Relaxed structures from a DFT study of CHNH2 adsorbed on Ni-terminated δ-Ni2Si(100) (axes b < a < c)

They can include metastable forms and reference structures, such as a clean host or a free molecule. Learned potentials proposed many of the starting structures, and made any amorphous part.

A slab (CH3NNi48Si24), relaxed in rev-vdW-DF2 with the first 32 atoms held:
77
Lattice="10.2355 0 0 -0.551 10.2207 0 0 0 22.5" pbc="T T F"
Ni 0.311 1.679 6
Ni 7.85 4.234 6
Ni 5.154 6.789 6
Ni 2.457 9.344 6
Ni 4.737 0.949 6.646
Ni 2.041 3.504 6.646
Ni 9.58 6.059 6.646
Ni 6.883 8.614 6.646
Si 9.008 0.055 6.872
Si 6.311 2.61 6.872
Si 3.615 5.165 6.872
Si 0.918 7.72 6.872
Si 2.542 1.332 7.232
Si -0.155 3.887 7.232
Si 7.384 6.443 7.232
Si 4.687 8.998 7.232
Ni 8.507 2.226 7.459
Ni 5.81 4.782 7.459
Ni 3.114 7.337 7.459
Ni 0.417 9.892 7.459
Ni 6.777 0.401 8.104
Ni 4.081 2.956 8.104
Ni 1.384 5.511 8.104
Ni 8.923 8.067 8.104
Ni 0.762 2.154 8.508
Ni 8.3 4.709 8.508
Ni 5.604 7.264 8.508
Ni 2.907 9.819 8.508
Ni 9.268 0.329 9.154
Ni 6.571 2.884 9.154
Ni 3.874 5.439 9.154
Ni 1.178 7.994 9.154
Si 9.825 6.329 9.235
Si 4.999 1.222 9.355
Si 2.315 3.771 9.369
Si 7.136 8.893 9.377
Si 8.73 2.456 9.795
Si 6.027 5.017 9.798
Si 3.348 7.571 9.781
Si 0.646 10.14 9.772
Ni 2.781 1.58 9.945
Ni 0.089 4.133 9.867
Ni 7.605 6.688 9.916
Ni 4.927 9.245 9.946
Ni 7.198 0.838 10.544
Ni 4.494 3.399 10.546
Ni 9.308 8.529 10.542
Ni 1.828 5.911 10.593
Ni 0.372 1.741 11.02
Ni 5.203 6.845 11.039
Ni 2.512 9.394 11.049
Ni 7.848 4.231 11.079
Ni 9.538 6.016 11.41
Ni 4.735 0.941 11.587
Ni 2.005 3.523 11.629
Ni 6.916 8.551 11.635
Si 0.906 7.716 11.89
Si -0.199 3.844 12.14
Ni 8.504 2.141 12.241
Ni 5.742 4.769 12.237
Ni 3.11 7.306 12.227
Ni 0.387 9.902 12.193
Si 2.542 1.331 12.274
Si 6.268 2.554 12.295
Si 7.38 6.39 12.25
Si 4.692 8.984 12.271
Si 3.493 5.093 12.369
Si 8.392 10.13 12.355
Ni 6.745 0.362 12.916
Ni 4.059 2.92 12.919
Ni 1.175 5.614 12.999
Ni 9.066 7.863 12.975
C 0.109 7.063 14.158
H 9.45 5.236 14.601
N 0.088 5.76 14.683
H 0.856 7.672 14.687
H 0.594 5.574 15.552

A slab (CH3NNi48Si24), relaxed in rev-vdW-DF2 with the first 32 atoms held:
77
Lattice="10.2355 0 0 -0.551 10.2207 0 0 0 22.5" pbc="T T F"
Ni 0.311 1.679 6
Ni 7.85 4.234 6
Ni 5.154 6.789 6
Ni 2.457 9.344 6
Ni 4.737 0.949 6.646
Ni 2.041 3.504 6.646
Ni 9.58 6.059 6.646
Ni 6.883 8.614 6.646
Si 9.008 0.055 6.872
Si 6.311 2.61 6.872
Si 3.615 5.165 6.872
Si 0.918 7.72 6.872
Si 2.542 1.332 7.232
Si -0.155 3.887 7.232
Si 7.384 6.443 7.232
Si 4.687 8.998 7.232
Ni 8.507 2.226 7.459
Ni 5.81 4.782 7.459
Ni 3.114 7.337 7.459
Ni 0.417 9.892 7.459
Ni 6.777 0.401 8.104
Ni 4.081 2.956 8.104
Ni 1.384 5.511 8.104
Ni 8.923 8.067 8.104
Ni 0.762 2.154 8.508
Ni 8.3 4.709 8.508
Ni 5.604 7.264 8.508
Ni 2.907 9.819 8.508
Ni 9.268 0.329 9.154
Ni 6.571 2.884 9.154
Ni 3.874 5.439 9.154
Ni 1.178 7.994 9.154
Si 4.996 1.22 9.324
Si 2.296 3.779 9.348
Si 9.841 6.331 9.345
Si 7.141 8.886 9.338
Si 8.729 2.462 9.795
Si 6.031 5.034 9.789
Si 3.333 7.571 9.783
Si 0.648 10.127 9.793
Ni 2.777 1.581 9.916
Ni 0.07 4.126 9.921
Ni 7.622 6.686 9.918
Ni 4.924 9.25 9.936
Ni 4.499 3.402 10.531
Ni 1.783 5.925 10.523
Ni 9.342 8.502 10.528
Ni 7.208 0.835 10.582
Ni 0.349 1.711 11.04
Ni 7.868 4.272 11.046
Ni 5.196 6.865 11.047
Ni 2.513 9.384 11.063
Ni 4.751 0.931 11.544
Ni 2.015 3.466 11.579
Ni 9.544 6.028 11.57
Ni 6.847 8.629 11.567
Si 2.547 1.297 12.235
Ni 8.493 2.204 12.237
Si 6.263 2.609 12.173
Si -0.178 3.866 12.25
Ni 5.757 4.797 12.22
Ni 3.043 7.252 12.174
Ni 0.391 9.859 12.224
Si 3.517 5.064 12.316
Si 7.353 6.461 12.258
Si 0.835 7.639 12.285
Si 4.614 8.912 12.276
Si 8.39 10.214 12.258
Ni 4.061 2.905 12.886
Ni 1.319 5.459 12.903
Ni 8.882 8.032 12.876
Ni 6.718 0.498 13.001
C 4.866 9.604 13.999
H 6.73 8.794 14.503
H 4.051 10.097 14.538
N 6.089 9.578 14.682
H 6.127 9.952 15.631

A slab (CH3NNi48Si24), relaxed in rev-vdW-DF2 with the first 32 atoms held:
77
Lattice="10.2355 0 0 -0.551 10.2207 0 0 0 22.5" pbc="T T F"
Ni 0.311 1.679 6
Ni 7.85 4.234 6
Ni 5.154 6.789 6
Ni 2.457 9.344 6
Ni 4.737 0.949 6.646
Ni 2.041 3.504 6.646
Ni 9.58 6.059 6.646
Ni 6.883 8.614 6.646
Si 9.008 0.055 6.872
Si 6.311 2.61 6.872
Si 3.615 5.165 6.872
Si 0.918 7.72 6.872
Si 2.542 1.332 7.232
Si -0.155 3.887 7.232
Si 7.384 6.443 7.232
Si 4.687 8.998 7.232
Ni 8.507 2.226 7.459
Ni 5.81 4.782 7.459
Ni 3.114 7.337 7.459
Ni 0.417 9.892 7.459
Ni 6.777 0.401 8.104
Ni 4.081 2.956 8.104
Ni 1.384 5.511 8.104
Ni 8.923 8.067 8.104
Ni 0.762 2.154 8.508
Ni 8.3 4.709 8.508
Ni 5.604 7.264 8.508
Ni 2.907 9.819 8.508
Ni 9.268 0.329 9.154
Ni 6.571 2.884 9.154
Ni 3.874 5.439 9.154
Ni 1.178 7.994 9.154
Si 2.287 3.766 9.228
Si 5.006 1.214 9.373
Si 9.833 6.342 9.379
Si 7.144 8.892 9.357
Si 8.719 2.463 9.802
Si 6.049 5.017 9.783
Si 3.338 7.586 9.776
Si 0.64 10.123 9.798
Ni 2.776 1.574 9.899
Ni 0.066 4.135 9.895
Ni 7.622 6.696 9.94
Ni 4.925 9.247 9.942
Ni 7.188 0.84 10.544
Ni 9.345 8.502 10.545
Ni 4.541 3.345 10.554
Ni 1.753 5.984 10.568
Ni 7.903 4.307 11.031
Ni 5.221 6.852 11.03
Ni 2.515 9.397 11.032
Ni 0.299 1.676 11.093
Ni 1.994 3.476 11.401
Ni 4.685 0.973 11.629
Ni 9.605 6.005 11.641
Ni 6.879 8.615 11.589
Si 3.637 5.166 11.807
Si 2.491 1.306 12.199
Ni 8.405 2.231 12.237
Si -0.167 3.833 12.213
Ni 5.816 4.758 12.236
Ni 3.096 7.334 12.209
Ni 0.411 9.811 12.238
Si 8.961 0.019 12.294
Si 7.392 6.44 12.271
Si 4.679 9.004 12.27
Si 6.138 2.541 12.424
Si 0.857 7.579 12.368
Ni 6.744 0.37 12.916
Ni 8.891 8.041 12.913
Ni 3.805 3.102 12.967
Ni 1.553 5.29 12.991
C 2.509 3.789 14.18
H 1.722 3.161 14.62
H 3.343 5.615 14.746
N 2.489 5.054 14.774
H 1.915 5.213 15.605

A slab (CH3NNi48Si24), relaxed in rev-vdW-DF2 with the first 32 atoms held:
77
Lattice="10.2355 0 0 -0.551 10.2207 0 0 0 22.5" pbc="T T F"
Ni 0.311 1.679 6
Ni 7.85 4.234 6
Ni 5.154 6.789 6
Ni 2.457 9.344 6
Ni 4.737 0.949 6.646
Ni 2.041 3.504 6.646
Ni 9.58 6.059 6.646
Ni 6.883 8.614 6.646
Si 9.008 0.055 6.872
Si 6.311 2.61 6.872
Si 3.615 5.165 6.872
Si 0.918 7.72 6.872
Si 2.542 1.332 7.232
Si -0.155 3.887 7.232
Si 7.384 6.443 7.232
Si 4.687 8.998 7.232
Ni 8.507 2.226 7.459
Ni 5.81 4.782 7.459
Ni 3.114 7.337 7.459
Ni 0.417 9.892 7.459
Ni 6.777 0.401 8.104
Ni 4.081 2.956 8.104
Ni 1.384 5.511 8.104
Ni 8.923 8.067 8.104
Ni 0.762 2.154 8.508
Ni 8.3 4.709 8.508
Ni 5.604 7.264 8.508
Ni 2.907 9.819 8.508
Ni 9.268 0.329 9.154
Ni 6.571 2.884 9.154
Ni 3.874 5.439 9.154
Ni 1.178 7.994 9.154
Si 4.993 1.226 9.323
Si 2.298 3.779 9.348
Si 9.84 6.33 9.343
Si 7.147 8.883 9.333
Si 8.725 2.455 9.801
Si 6.035 5.021 9.788
Si 3.339 7.574 9.791
Si 0.641 10.131 9.788
Ni 2.772 1.579 9.924
Ni 0.076 4.13 9.926
Ni 7.62 6.681 9.929
Ni 4.922 9.245 9.911
Ni 4.488 3.405 10.531
Ni 1.806 5.953 10.54
Ni 9.35 8.498 10.524
Ni 7.18 0.822 10.578
Ni 0.345 1.716 11.042
Ni 7.882 4.266 11.044
Ni 5.194 6.831 11.047
Ni 2.483 9.383 11.053
Ni 4.722 0.929 11.542
Ni 2.013 3.476 11.578
Ni 9.561 6.025 11.569
Ni 6.862 8.587 11.552
Si 2.523 1.302 12.249
Ni 8.481 2.191 12.232
Si 6.246 2.539 12.24
Ni 5.773 4.752 12.219
Ni 3.095 7.307 12.226
Si 4.666 8.995 12.223
Ni 0.372 9.859 12.226
Si -0.178 3.862 12.26
Si 3.536 5.087 12.293
Si 7.368 6.418 12.264
Si 0.859 7.645 12.273
Si 8.367 10.194 12.271
Ni 4.044 2.906 12.882
Ni 1.339 5.468 12.902
Ni 8.889 8.012 12.87
Ni 6.725 0.37 12.996
C 6.749 0.008 14.795
H 7.167 8.441 14.817
N 6.709 9.166 15.386
H 6.291 0.698 15.524
H 6.684 9.02 16.395

A slab (CH3NNi48Si24), relaxed in rev-vdW-DF2 with the first 32 atoms held:
77
Lattice="10.2355 0 0 -0.551 10.2207 0 0 0 22.5" pbc="T T F"
Ni 0.311 1.679 6
Ni 7.85 4.234 6
Ni 5.154 6.789 6
Ni 2.457 9.344 6
Ni 4.737 0.949 6.646
Ni 2.041 3.504 6.646
Ni 9.58 6.059 6.646
Ni 6.883 8.614 6.646
Si 9.008 0.055 6.872
Si 6.311 2.61 6.872
Si 3.615 5.165 6.872
Si 0.918 7.72 6.872
Si 2.542 1.332 7.232
Si -0.155 3.887 7.232
Si 7.384 6.443 7.232
Si 4.687 8.998 7.232
Ni 8.507 2.226 7.459
Ni 5.81 4.782 7.459
Ni 3.114 7.337 7.459
Ni 0.417 9.892 7.459
Ni 6.777 0.401 8.104
Ni 4.081 2.956 8.104
Ni 1.384 5.511 8.104
Ni 8.923 8.067 8.104
Ni 0.762 2.154 8.508
Ni 8.3 4.709 8.508
Ni 5.604 7.264 8.508
Ni 2.907 9.819 8.508
Ni 9.268 0.329 9.154
Ni 6.571 2.884 9.154
Ni 3.874 5.439 9.154
Ni 1.178 7.994 9.154
Si 2.3 3.767 9.322
Si 9.83 6.334 9.319
Si 5.002 1.213 9.363
Si 7.131 8.893 9.362
Si 3.357 7.594 9.743
Si 8.737 2.47 9.791
Si 6.049 5.028 9.785
Si 0.65 10.143 9.783
Ni 2.779 1.575 9.944
Ni 0.091 4.147 9.911
Ni 7.616 6.693 9.94
Ni 4.921 9.246 9.963
Ni 7.2 0.849 10.54
Ni 4.534 3.368 10.514
Ni 9.308 8.542 10.517
Ni 1.852 6 10.593
Ni 0.354 1.747 11.04
Ni 7.909 4.278 11.041
Ni 5.115 6.829 11.051
Ni 2.498 9.303 11.061
Ni 4.694 0.91 11.6
Ni 2.009 3.517 11.559
Ni 9.584 6.029 11.553
Ni 6.851 8.569 11.599
Si 3.599 5.113 12.006
Si 0.871 7.695 12.016
Ni 8.484 2.2 12.226
Ni 5.816 4.749 12.209
Ni 0.382 9.895 12.189
Si 2.517 1.337 12.281
Si 6.24 2.524 12.3
Si -0.166 3.885 12.252
Si 7.389 6.42 12.275
Si 4.661 8.96 12.312
Si 8.376 10.198 12.29
Ni 3.107 7.294 12.559
Ni 6.737 0.357 12.898
Ni 4.036 2.96 12.857
Ni 8.932 8.019 12.865
Ni 1.347 5.533 13.015
C 2.245 6.893 14.199
H 1.609 7.616 14.73
H 3.126 5.08 14.754
N 2.299 5.675 14.866
H 1.803 5.551 15.751
